Relaxed structures: TiMn2S6

One point defect at a time was put into TiMn2S6: S vacancy (site 2 of 3); Ti-on-Mn antisite. The perfect cell has 36 atoms. Its lattice was held, and the atoms relaxed.

TiMn2S6 (P-3m1), spin-polarized, relaxed in r2SCAN+rVV10:
{"group": "P-3m1", "cell": {"a": 3.379, "c": 16.914}, "sites": [["Mn", "2c", 0, 0, 0.3349], ["S", "2d", "1/3", "2/3", 0.2582], ["S", "2d", "1/3", "2/3", 0.5884], ["S", "2d", "1/3", "2/3", 0.9161], ["Ti", "1a", 0, 0, 0]]}

A neutral S vacancy (site 2 of 3) in TiMn2S6 (P-3m1), 36-atom cell, spin-polarized, relaxed in r2SCAN+rVV10:
{"group": "P3m1", "cell": {"a": 6.757, "c": 16.914}, "sites": [["Mn", "1b", "1/3", "2/3", 0.3379], ["Mn", "1b", "1/3", "2/3", 0.6641], ["Mn", "3d", 0.3332, 0.1666, 0.665], ["Mn", "3d", 0.3554, 0.1777, 0.332], ["S", "1a", 0, 0, 0.0837], ["S", "1a", 0, 0, 0.7419], ["S", "1c", "2/3", "1/3", 0.2447], ["S", "1c", "2/3", "1/3", 0.5885], ["S", "1c", "2/3", "1/3", 0.9157], ["S", "3d", 0.0012, 0.5006, 0.7413], ["S", "3d", 0.1637, 0.3273, 0.2635], ["S", "3d", 0.1659, 0.3318, 0.5877], ["S", "3d", 0.1669, 0.3338, 0.9159], ["S", "3d", 0.5003, 0.0006, 0.0837], ["S", "3d", 0.5014, 0.0028, 0.414], ["Ti", "1b", "1/3", "2/3", 0.0002], ["Ti", "3d", 0.3331, 0.1665, 0.9995]]}

A neutral S vacancy (site 2 of 3) in TiMn2S6 (P-3m1), 36-atom cell, spin-polarized, relaxed in rVV10:
{"group": "P3m1", "cell": {"a": 6.811, "c": 16.624}, "sites": [["Mn", "1b", "1/3", "2/3", 0.3397], ["Mn", "1b", "1/3", "2/3", 0.6622], ["Mn", "3d", 0.3331, 0.1666, 0.6632], ["Mn", "3d", 0.3566, 0.1783, 0.3323], ["S", "1a", 0, 0, 0.0872], ["S", "1a", 0, 0, 0.7419], ["S", "1c", "2/3", "1/3", 0.249], ["S", "1c", "2/3", "1/3", 0.5849], ["S", "1c", "2/3", "1/3", 0.9141], ["S", "3d", 0.001, 0.5005, 0.7413], ["S", "3d", 0.1636, 0.3272, 0.2632], ["S", "3d", 0.1658, 0.3315, 0.5838], ["S", "3d", 0.1669, 0.3338, 0.9144], ["S", "3d", 0.5001, 0.0002, 0.0874], ["S", "3d", 0.5026, 0.0052, 0.4157], ["Ti", "1b", "1/3", "2/3", 0.0005], ["Ti", "3d", 0.3331, 0.1666, 0.0004]]}

A neutral Ti-on-Mn antisite in TiMn2S6 (P-3m1), 36-atom cell, spin-polarized, relaxed in r2SCAN+rVV10:
{"group": "P3m1", "cell": {"a": 6.757, "c": 16.914}, "sites": [["Mn", "1a", 0, 0, 0.6654], ["Mn", "3d", 0.5, 0.0001, 0.3351], ["Mn", "3d", 0.5001, 0.0002, 0.6658], ["S", "1b", "1/3", "2/3", 0.2585], ["S", "1b", "1/3", "2/3", 0.5896], ["S", "1b", "1/3", "2/3", 0.9152], ["S", "1c", "2/3", "1/3", 0.0823], ["S", "1c", "2/3", "1/3", 0.4117], ["S", "1c", "2/3", "1/3", 0.7426], ["S", "3d", 0.1665, 0.3331, 0.7422], ["S", "3d", 0.1668, 0.3337, 0.0833], ["S", "3d", 0.1712, 0.3423, 0.4149], ["S", "3d", 0.3328, 0.1664, 0.9154], ["S", "3d", 0.3335, 0.1668, 0.5888], ["S", "3d", 0.3421, 0.1711, 0.2554], ["Ti", "1a", 0, 0, 0.3353], ["Ti", "1a", 0, 0, 0.9994], ["Ti", "3d", 0.5001, 0.0002, 0.9991]]}

A neutral Ti-on-Mn antisite in TiMn2S6 (P-3m1), 36-atom cell, spin-polarized, relaxed in rVV10:
{"group": "P3m1", "cell": {"a": 6.811, "c": 16.624}, "sites": [["Mn", "1a", 0, 0, 0.6643], ["Mn", "3d", 0, 0.5, 0.3363], ["Mn", "3d", 0.5001, 0.0002, 0.6648], ["S", "1b", "1/3", "2/3", 0.258], ["S", "1b", "1/3", "2/3", 0.587], ["S", "1b", "1/3", "2/3", 0.9124], ["S", "1c", "2/3", "1/3", 0.0846], ["S", "1c", "2/3", "1/3", 0.4147], ["S", "1c", "2/3", "1/3", 0.7435], ["S", "3d", 0.1665, 0.3329, 0.743], ["S", "3d", 0.1669, 0.3338, 0.0857], ["S", "3d", 0.1713, 0.3426, 0.4182], ["S", "3d", 0.3327, 0.1663, 0.9127], ["S", "3d", 0.3337, 0.1669, 0.5859], ["S", "3d", 0.3427, 0.1713, 0.2544], ["Ti", "1a", 0, 0, 0.3361], ["Ti", "1a", 0, 0, 0.9993], ["Ti", "3d", 0.5001, 0.0002, 0.9989]]}
